Relaxed structures: F-43m ZnTe(111)B on R-3m GeSb2Te4(0001)

4 cells of ZnTe(111)B on 4 of GeSb2Te4(0001), with [1-10] along [1-210]; the film is strained by −1.0% and −1.0% in the plane and +0.7% along its normal. The learned potential PET-MAD placed the film on the substrate, for up to three pairs of terminations. DFT then relaxed up to 6 Å on each side of the interface, with the rest of the substrate held and the rest of the film rigid, and the same atoms of each slab alone.

The strained slab of F-43m ZnTe(111)B alone (28 Te and 28 Zn atoms), relaxed in r2SCAN+rVV10:
56
Lattice="8.5197 0 0 -4.2598 7.3783 0 0 0 35.84" pbc="T T F"
Te -0.053 7.343 7.101
Te 8.461 0.033 7.266
Te 2.021 3.627 7.261
Te 6.416 3.609 7.266
Zn 4.219 4.88 7.855
Zn 4.208 2.238 8.289
Zn -2.023 6.211 8.29
Zn 1.913 6.21 8.292
Zn -0.044 2.427 8.498
Te 4.222 2.408 10.944
Te -2.162 6.107 10.945
Te 2.084 6.108 10.944
Te -0.038 2.415 11.057
Zn 2.091 1.186 11.874
Zn 6.35 1.186 11.874
Zn -0.039 4.875 11.874
Zn 4.22 4.875 11.874
Te 2.091 1.186 14.508
Te 6.35 1.186 14.508
Te -0.039 4.875 14.508
Te 4.221 4.875 14.508
Zn 2.091 3.645 15.412
Zn 6.35 3.645 15.412
Zn -0.039 7.335 15.412
Zn 4.221 7.335 15.412
Te 2.091 3.645 18.047
Te 6.35 3.645 18.047
Te -0.039 7.334 18.047
Te 4.221 7.334 18.047
Zn -0.039 2.416 18.951
Zn 4.22 2.416 18.951
Zn -2.169 6.105 18.951
Zn 2.091 6.105 18.951
Te -0.039 2.416 21.585
Te 4.221 2.416 21.585
Te -2.169 6.105 21.585
Te 2.091 6.105 21.585
Zn 2.091 1.186 22.489
Zn 6.35 1.186 22.489
Zn -0.039 4.875 22.489
Zn 4.22 4.875 22.489
Te 2.091 1.182 25.108
Te 6.351 1.189 25.14
Te -0.045 4.883 25.108
Te 4.228 4.882 25.108
Zn 2.093 3.65 25.973
Zn 6.353 3.66 26.062
Zn -0.048 7.333 26.064
Zn 4.232 7.333 26.062
Te 2.093 3.649 28.644
Zn -0.196 2.331 28.74
Zn 4.381 2.325 28.741
Te -2.17 3.907 28.705
Zn 2.086 6.293 28.737
Te -4.08 7.211 28.707
Te -0.267 7.209 28.708

The interface (8 Ge, 16 Sb, 60 Te and 28 Zn atoms), relaxed in r2SCAN+rVV10:
112
Lattice="8.5197 0 0 -4.2598 7.3783 0 0 0 67.2" pbc="T T F"
Te 0.002 2.46 7.143
Te 4.262 2.46 7.143
Te -2.128 6.149 7.143
Te 2.132 6.149 7.143
Sb 2.136 1.232 8.842
Sb 6.395 1.232 8.842
Sb 0.006 4.921 8.842
Sb 4.265 4.921 8.842
Te 0.001 0.002 10.853
Te 4.261 0.002 10.853
Te -2.129 3.692 10.853
Te 2.131 3.692 10.853
Ge 0 2.459 12.509
Ge 4.26 2.459 12.509
Ge -2.13 6.149 12.509
Ge 2.13 6.149 12.509
Te 2.13 1.23 14.198
Te 6.39 1.23 14.198
Te 0 4.919 14.198
Te 4.26 4.919 14.198
Sb 0 0 16.207
Sb 4.26 0 16.207
Sb -2.13 3.689 16.207
Sb 2.13 3.689 16.207
Te 0 2.459 17.907
Te 4.26 2.459 17.907
Te -2.13 6.149 17.907
Te 2.13 6.149 17.907
Te 2.13 1.23 20.862
Te 6.39 1.23 20.862
Te 0 4.919 20.862
Te 4.26 4.919 20.862
Sb 0 0 22.562
Sb 4.26 0 22.562
Sb -2.13 3.689 22.562
Sb 2.13 3.689 22.562
Te 0 2.459 24.57
Te 4.26 2.459 24.57
Te -2.13 6.149 24.57
Te 2.13 6.149 24.57
Ge 2.13 1.23 26.259
Ge 6.39 1.23 26.259
Ge 0 4.919 26.259
Ge 4.26 4.919 26.259
Te 0.015 0.004 27.935
Te -2.109 3.676 27.944
Te 2.134 3.674 27.935
Te 0.011 7.372 27.923
Sb -0.022 2.472 29.934
Sb 4.238 2.467 29.933
Sb -2.148 6.161 29.932
Sb 2.11 6.16 29.92
Te 2.162 1.208 31.639
Te 6.378 1.208 31.631
Te 0.014 4.94 31.632
Te 4.268 4.913 31.621
Te -0.017 0.052 34.751
Te -2.087 3.642 34.76
Te 2.057 3.643 34.752
Zn -0.015 2.445 35.863
Zn 4.241 3.007 35.921
Zn -2.635 5.856 35.922
Zn 2.6 5.854 35.922
Te -0.019 2.443 38.488
Te 4.24 2.425 38.477
Te -2.135 6.141 38.479
Te 2.093 6.142 38.478
Zn 2.087 1.227 39.376
Zn 6.39 1.228 39.376
Zn -0.023 4.878 39.376
Zn 4.236 4.904 39.38
Te 2.116 1.21 42.013
Te 6.376 1.21 42.013
Te -0.014 4.899 42.013
Te 4.246 4.899 42.013
Zn 2.116 3.67 42.917
Zn 6.376 3.67 42.917
Zn -0.014 7.359 42.917
Zn 4.246 7.359 42.917
Te 2.116 3.67 45.552
Te 6.376 3.67 45.552
Te -0.014 7.359 45.552
Te 4.246 7.359 45.552
Zn -0.014 2.44 46.456
Zn 4.246 2.44 46.456
Zn -2.144 6.129 46.456
Zn 2.116 6.129 46.456
Te -0.014 2.44 49.09
Te 4.246 2.44 49.09
Te -2.144 6.129 49.09
Te 2.116 6.129 49.09
Zn 2.116 1.21 49.994
Zn 6.376 1.21 49.994
Zn -0.014 4.899 49.994
Zn 4.246 4.899 49.994
Te 2.116 1.21 52.629
Te 6.376 1.21 52.629
Te -0.014 4.899 52.629
Te 4.246 4.899 52.629
Zn 2.124 3.666 53.485
Zn 6.368 3.665 53.508
Zn -0.013 7.369 53.5
Zn 4.248 7.359 53.477
Te 2.268 3.585 56.148
Te 4.257 0.148 56.19
Te 6.229 3.575 56.205
Te 4.261 7.355 56.202
Zn 2.04 6.072 56.444
Zn -0.002 2.54 56.453
Zn -2.04 6.071 56.458
Zn 4.233 2.44 57.711
Te 3.944 2.55 60.088

The strained slab of F-43m ZnTe(111)B alone (28 Te and 28 Zn atoms), relaxed in r2SCAN+rVV10:
56
Lattice="8.5197 0 0 -4.2598 7.3783 0 0 0 38.4" pbc="T T F"
Te 8.486 0.054 6.531
Te -2.097 3.639 6.53
Te 2.04 3.645 6.53
Zn -0.029 2.446 7.656
Zn 4.229 3.016 7.7
Zn -2.654 5.85 7.699
Zn 2.595 5.849 7.706
Te -0.025 2.44 10.277
Te 4.235 2.423 10.255
Te -2.141 6.137 10.256
Te 2.09 6.137 10.261
Zn 2.084 1.222 11.162
Zn 6.382 1.223 11.162
Zn -0.028 4.878 11.162
Zn 4.234 4.9 11.168
Te 2.111 1.201 13.797
Te 6.371 1.201 13.797
Te -0.019 4.89 13.797
Te 4.241 4.89 13.797
Zn 2.111 3.661 14.701
Zn 6.371 3.661 14.701
Zn -0.019 7.35 14.701
Zn 4.241 7.35 14.701
Te 2.111 3.661 17.336
Te 6.371 3.661 17.336
Te -0.019 7.35 17.336
Te 4.241 7.35 17.336
Zn -0.019 2.431 18.24
Zn 4.241 2.431 18.24
Zn -2.149 6.12 18.24
Zn 2.111 6.12 18.24
Te -0.019 2.431 20.874
Te 4.241 2.431 20.874
Te -2.149 6.12 20.874
Te 2.111 6.12 20.874
Zn 2.111 1.201 21.778
Zn 6.371 1.201 21.778
Zn -0.019 4.89 21.778
Zn 4.241 4.89 21.778
Te 2.111 1.201 24.413
Te 6.371 1.201 24.413
Te -0.019 4.89 24.413
Te 4.241 4.89 24.413
Zn 2.119 3.658 25.269
Zn 6.364 3.656 25.292
Zn -0.017 7.36 25.284
Zn 4.244 7.35 25.261
Te 2.263 3.576 27.933
Te 4.252 0.139 27.974
Te 6.225 3.566 27.989
Te 4.256 7.346 27.986
Zn -0.006 2.531 28.237
Zn -2.045 6.062 28.242
Zn 2.035 6.063 28.228
Zn 4.229 2.431 29.495
Te 3.939 2.541 31.872
